Relaxed structures from a DFT study of AlHCl2 adsorbed on Ni(111)

They can include metastable forms and reference structures, such as a clean host or a free molecule. Learned potentials proposed many of the starting structures, and made any amorphous part.

A slab (AlCl2HNi64, net moment 38.8 μB), relaxed in rev-vdW-DF2 with the first 32 atoms held:
68
Lattice="9.8909 0 0 -4.9455 8.5658 0 0 0 22.5" pbc="T T F"
Ni 0 0 6
Ni 2.473 0 6
Ni 4.946 0 6
Ni 7.418 0 6
Ni -1.236 2.141 6
Ni 1.236 2.141 6
Ni 3.709 2.141 6
Ni 6.182 2.141 6
Ni -2.473 4.283 6
Ni 0 4.283 6
Ni 2.473 4.283 6
Ni 4.946 4.283 6
Ni -3.709 6.424 6
Ni -1.236 6.424 6
Ni 1.236 6.424 6
Ni 3.709 6.424 6
Ni 0 1.428 8.019
Ni 2.473 1.428 8.019
Ni 4.946 1.428 8.019
Ni 7.418 1.428 8.019
Ni -1.236 3.569 8.019
Ni 1.236 3.569 8.019
Ni 3.709 3.569 8.019
Ni 6.182 3.569 8.019
Ni -2.473 5.71 8.019
Ni 0 5.71 8.019
Ni 2.473 5.71 8.019
Ni 4.946 5.71 8.019
Ni -3.709 7.852 8.019
Ni -1.236 7.852 8.019
Ni 1.236 7.852 8.019
Ni 3.709 7.852 8.019
Ni 1.253 0.706 10.028
Ni 6.184 0.705 10.03
Ni 8.649 0.704 10.047
Ni 0.005 2.85 10.011
Ni 2.478 2.849 10.011
Ni 4.947 2.849 10.025
Ni 7.428 2.853 10.022
Ni -1.231 5.008 10.027
Ni 1.243 5.014 10.044
Ni 3.717 4.996 10.012
Ni 6.186 5.003 10.043
Ni -2.467 7.139 10.037
Ni 2.471 7.136 10.043
Ni 4.955 7.132 10.041
Ni 3.719 0.702 10.069
Ni 0.004 7.129 10.06
Ni -0.003 0.017 12.006
Ni 1.239 2.133 12.022
Ni -1.216 2.152 12.038
Ni 3.704 2.165 12.038
Ni 6.187 2.173 12.006
Ni 7.427 4.246 12.012
Ni -0.01 4.262 12.013
Ni 2.508 4.272 12.018
Ni 4.946 4.271 12.022
Ni 3.734 6.394 12.005
Ni 2.463 0.027 12.086
Ni 4.942 0.043 12.062
Ni 7.471 0.022 12.073
Ni -1.237 6.38 12.069
Ni 1.256 6.356 12.113
Ni 6.16 6.403 12.086
Cl -2.48 7.133 13.85
Cl 1.263 7.886 13.817
Al 1.256 3.592 13.887
H 1.248 3.612 15.475

A slab (AlCl2HNi64, net moment 39.3 μB), relaxed in rev-vdW-DF2 with the first 32 atoms held:
68
Lattice="9.8909 0 0 -4.9455 8.5658 0 0 0 22.5" pbc="T T F"
Ni 0 0 6
Ni 2.473 0 6
Ni 4.946 0 6
Ni 7.418 0 6
Ni -1.236 2.141 6
Ni 1.236 2.141 6
Ni 3.709 2.141 6
Ni 6.182 2.141 6
Ni -2.473 4.283 6
Ni 0 4.283 6
Ni 2.473 4.283 6
Ni 4.946 4.283 6
Ni -3.709 6.424 6
Ni -1.236 6.424 6
Ni 1.236 6.424 6
Ni 3.709 6.424 6
Ni 0 1.428 8.019
Ni 2.473 1.428 8.019
Ni 4.946 1.428 8.019
Ni 7.418 1.428 8.019
Ni -1.236 3.569 8.019
Ni 1.236 3.569 8.019
Ni 3.709 3.569 8.019
Ni 6.182 3.569 8.019
Ni -2.473 5.71 8.019
Ni 0 5.71 8.019
Ni 2.473 5.71 8.019
Ni 4.946 5.71 8.019
Ni -3.709 7.852 8.019
Ni -1.236 7.852 8.019
Ni 1.236 7.852 8.019
Ni 3.709 7.852 8.019
Ni 1.243 0.712 10.029
Ni 3.715 0.708 10.024
Ni 6.184 0.709 10.023
Ni 8.656 0.713 10.028
Ni 0.004 2.852 10.011
Ni 2.473 2.858 10.026
Ni 4.95 2.853 10.026
Ni 7.426 2.858 10.027
Ni -1.233 5.013 10.044
Ni 1.242 5.012 10.046
Ni 3.711 4.996 10.029
Ni 6.189 4.996 10.03
Ni -2.462 7.136 10.035
Ni 2.469 7.135 10.038
Ni 4.949 7.137 10.031
Ni 0.004 7.121 10.084
Ni 0.003 0.008 12.023
Ni 2.467 0.023 12.015
Ni 4.95 0.036 12.012
Ni 7.429 0.022 12.013
Ni -1.227 2.144 12.025
Ni 1.235 2.145 12.023
Ni 3.713 2.149 12.022
Ni 6.187 2.149 12.023
Ni 0.004 4.259 12.002
Ni 2.483 4.261 12.024
Ni 4.95 4.274 12.024
Ni 7.42 4.261 12.024
Ni 3.734 6.42 12.018
Ni 6.163 6.422 12.018
Ni -1.267 6.428 12.137
Ni 1.274 6.426 12.145
Al -0.035 5.249 14.162
Cl -1.761 6.722 14.396
Cl 1.734 6.657 14.414
H -0.066 4.202 15.348

A slab (AlCl2HNi64, net moment 39.3 μB), relaxed in rev-vdW-DF2 with the first 32 atoms held:
68
Lattice="9.8909 0 0 -4.9455 8.5658 0 0 0 22.5" pbc="T T F"
Ni 0 0 6
Ni 2.473 0 6
Ni 4.946 0 6
Ni 7.418 0 6
Ni -1.236 2.141 6
Ni 1.236 2.141 6
Ni 3.709 2.141 6
Ni 6.182 2.141 6
Ni -2.473 4.283 6
Ni 0 4.283 6
Ni 2.473 4.283 6
Ni 4.946 4.283 6
Ni -3.709 6.424 6
Ni -1.236 6.424 6
Ni 1.236 6.424 6
Ni 3.709 6.424 6
Ni 0 1.428 8.019
Ni 2.473 1.428 8.019
Ni 4.946 1.428 8.019
Ni 7.418 1.428 8.019
Ni -1.236 3.569 8.019
Ni 1.236 3.569 8.019
Ni 3.709 3.569 8.019
Ni 6.182 3.569 8.019
Ni -2.473 5.71 8.019
Ni 0 5.71 8.019
Ni 2.473 5.71 8.019
Ni 4.946 5.71 8.019
Ni -3.709 7.852 8.019
Ni -1.236 7.852 8.019
Ni 1.236 7.852 8.019
Ni 3.709 7.852 8.019
Ni 1.244 0.711 10.028
Ni 3.716 0.707 10.024
Ni 6.184 0.708 10.024
Ni 8.657 0.712 10.029
Ni 0.005 2.851 10.011
Ni 2.474 2.857 10.025
Ni 4.95 2.853 10.026
Ni 7.427 2.857 10.027
Ni -1.232 5.012 10.045
Ni 1.244 5.011 10.044
Ni 3.712 4.995 10.029
Ni 6.189 4.995 10.029
Ni -2.46 7.134 10.038
Ni 2.471 7.135 10.035
Ni 4.95 7.136 10.031
Ni 0.005 7.12 10.084
Ni 0.006 0.007 12.023
Ni 2.469 0.02 12.015
Ni 4.949 0.034 12.012
Ni 7.431 0.022 12.013
Ni -1.225 2.143 12.024
Ni 1.236 2.142 12.024
Ni 3.714 2.147 12.023
Ni 6.188 2.148 12.023
Ni 0.008 4.258 12.001
Ni 2.484 4.258 12.024
Ni 4.952 4.273 12.023
Ni 7.42 4.26 12.024
Ni 3.738 6.419 12.02
Ni 6.167 6.42 12.017
Ni -1.263 6.424 12.146
Ni 1.277 6.426 12.138
Al 0.061 5.235 14.163
Cl -1.695 6.655 14.424
Cl 1.802 6.694 14.389
H 0.096 4.191 15.351

A slab (AlCl2HNi64, net moment 39.2 μB), relaxed in rev-vdW-DF2 with the first 32 atoms held:
68
Lattice="9.8909 0 0 -4.9455 8.5658 0 0 0 22.5" pbc="T T F"
Ni 0 0 6
Ni 2.473 0 6
Ni 4.946 0 6
Ni 7.418 0 6
Ni -1.236 2.141 6
Ni 1.236 2.141 6
Ni 3.709 2.141 6
Ni 6.182 2.141 6
Ni -2.473 4.283 6
Ni 0 4.283 6
Ni 2.473 4.283 6
Ni 4.946 4.283 6
Ni -3.709 6.424 6
Ni -1.236 6.424 6
Ni 1.236 6.424 6
Ni 3.709 6.424 6
Ni 0 1.428 8.019
Ni 2.473 1.428 8.019
Ni 4.946 1.428 8.019
Ni 7.418 1.428 8.019
Ni -1.236 3.569 8.019
Ni 1.236 3.569 8.019
Ni 3.709 3.569 8.019
Ni 6.182 3.569 8.019
Ni -2.473 5.71 8.019
Ni 0 5.71 8.019
Ni 2.473 5.71 8.019
Ni 4.946 5.71 8.019
Ni -3.709 7.852 8.019
Ni -1.236 7.852 8.019
Ni 1.236 7.852 8.019
Ni 3.709 7.852 8.019
Ni 1.245 0.713 10.023
Ni 6.185 0.709 10.036
Ni 8.653 0.705 10.037
Ni 2.488 2.849 10.036
Ni 7.409 2.848 10.039
Ni 0.003 2.851 10.021
Ni -1.236 4.99 10.03
Ni 1.24 4.994 10.023
Ni 3.709 4.993 10.011
Ni 6.196 4.995 10.009
Ni -2.467 7.138 10.029
Ni 0 7.146 10.04
Ni 2.48 7.143 10.04
Ni 4.952 7.131 10.026
Ni 3.724 0.72 10.07
Ni 4.948 2.837 10.058
Ni 1.221 2.139 12.01
Ni -1.202 2.153 12.01
Ni -0.006 4.28 12.023
Ni 2.471 4.304 12.013
Ni 4.956 4.325 11.983
Ni 7.414 4.286 12.045
Ni -3.701 6.419 12.033
Ni -1.242 6.405 12.024
Ni 1.239 6.387 12.01
Ni 3.727 6.413 12.019
Ni -2.481 8.545 12.018
Ni -4.923 8.554 12.017
Ni 6.205 2.148 12.101
Ni 3.669 2.161 12.144
Ni -0.009 8.53 12.077
Ni 2.521 8.541 12.07
Cl 6.265 0.611 13.899
Al 5.315 3.338 14.053
Cl 3.317 2.349 14.468
H 6.003 3.719 15.426

A slab (AlCl2HNi64, net moment 39.2 μB), relaxed in rev-vdW-DF2 with the first 32 atoms held:
68
Lattice="9.8909 0 0 -4.9455 8.5658 0 0 0 22.5" pbc="T T F"
Ni 0 0 6
Ni 2.473 0 6
Ni 4.946 0 6
Ni 7.418 0 6
Ni -1.236 2.141 6
Ni 1.236 2.141 6
Ni 3.709 2.141 6
Ni 6.182 2.141 6
Ni -2.473 4.283 6
Ni 0 4.283 6
Ni 2.473 4.283 6
Ni 4.946 4.283 6
Ni -3.709 6.424 6
Ni -1.236 6.424 6
Ni 1.236 6.424 6
Ni 3.709 6.424 6
Ni 0 1.428 8.019
Ni 2.473 1.428 8.019
Ni 4.946 1.428 8.019
Ni 7.418 1.428 8.019
Ni -1.236 3.569 8.019
Ni 1.236 3.569 8.019
Ni 3.709 3.569 8.019
Ni 6.182 3.569 8.019
Ni -2.473 5.71 8.019
Ni 0 5.71 8.019
Ni 2.473 5.71 8.019
Ni 4.946 5.71 8.019
Ni -3.709 7.852 8.019
Ni -1.236 7.852 8.019
Ni 1.236 7.852 8.019
Ni 3.709 7.852 8.019
Ni 1.223 0.721 9.995
Ni 3.737 0.712 10.022
Ni 8.654 0.706 10.03
Ni 2.477 2.846 10.033
Ni 0.004 2.852 10.034
Ni 4.951 2.855 10.031
Ni 7.419 2.851 10.03
Ni -1.231 4.995 10.027
Ni 1.24 4.996 10.029
Ni 3.715 4.995 10.03
Ni -2.473 7.124 10.021
Ni 0.002 7.148 10.048
Ni 2.481 7.136 10.028
Ni 6.174 0.702 10.062
Ni 6.188 5.008 10.059
Ni 4.968 7.129 10.063
Ni 2.455 0.028 11.914
Ni 0.002 0.018 12.027
Ni -1.234 2.138 12.03
Ni 1.241 2.133 12.048
Ni 3.707 2.148 12.026
Ni 6.188 2.147 12.026
Ni -2.459 4.26 12.024
Ni 0.011 4.27 12.025
Ni 2.475 4.276 12.028
Ni 4.941 4.277 12.023
Ni -1.227 6.404 12.002
Ni 1.253 6.407 12.018
Ni 3.706 6.418 12.026
Ni 2.488 8.561 12.025
Ni -3.693 6.431 12.177
Ni -0.012 8.558 12.174
Al 2.461 0.04 14.215
Cl -3.373 6.519 14.471
Cl -0.232 8.34 14.471
H 1.904 1.002 15.341

A slab (AlCl2HNi64, net moment 39 μB), relaxed in rev-vdW-DF2 with the first 32 atoms held:
68
Lattice="9.8909 0 0 -4.9455 8.5658 0 0 0 22.5" pbc="T T F"
Ni 0 0 6
Ni 2.473 0 6
Ni 4.946 0 6
Ni 7.418 0 6
Ni -1.236 2.141 6
Ni 1.236 2.141 6
Ni 3.709 2.141 6
Ni 6.182 2.141 6
Ni -2.473 4.283 6
Ni 0 4.283 6
Ni 2.473 4.283 6
Ni 4.946 4.283 6
Ni -3.709 6.424 6
Ni -1.236 6.424 6
Ni 1.236 6.424 6
Ni 3.709 6.424 6
Ni 0 1.428 8.019
Ni 2.473 1.428 8.019
Ni 4.946 1.428 8.019
Ni 7.418 1.428 8.019
Ni -1.236 3.569 8.019
Ni 1.236 3.569 8.019
Ni 3.709 3.569 8.019
Ni 6.182 3.569 8.019
Ni -2.473 5.71 8.019
Ni 0 5.71 8.019
Ni 2.473 5.71 8.019
Ni 4.946 5.71 8.019
Ni -3.709 7.852 8.019
Ni -1.236 7.852 8.019
Ni 1.236 7.852 8.019
Ni 3.709 7.852 8.019
Ni 1.244 0.715 10.027
Ni 6.184 0.71 10.023
Ni 8.659 0.711 10.03
Ni 0.008 2.85 10.008
Ni 2.479 2.856 10.034
Ni 4.945 2.856 10.038
Ni 7.425 2.856 10.025
Ni -1.238 5 10.008
Ni 3.71 4.99 10.036
Ni -2.463 7.138 10.025
Ni 0.014 7.125 10.047
Ni 2.467 7.128 10.043
Ni 4.949 7.136 10.025
Ni 3.716 0.727 10.051
Ni 1.26 5 10.072
Ni 6.171 4.987 10.053
Ni 0.011 0.003 12.028
Ni 7.436 0.012 12.015
Ni -1.229 2.139 12.029
Ni 1.206 2.131 12.019
Ni 6.221 2.126 12.008
Ni -2.455 4.283 12.024
Ni -0.044 4.267 11.985
Ni -3.693 6.441 12.025
Ni -1.25 6.414 12.021
Ni 3.736 6.454 12.001
Ni -2.476 8.554 12.024
Ni 0.004 8.562 12.013
Ni 3.719 2.088 12.076
Ni 2.452 4.28 12.097
Ni 5 4.306 12.072
Ni 1.237 6.445 12.163
Cl 3.781 3.561 13.855
Al 0.939 4.521 14.051
Cl 1.379 6.683 14.51
H 0.776 3.725 15.409
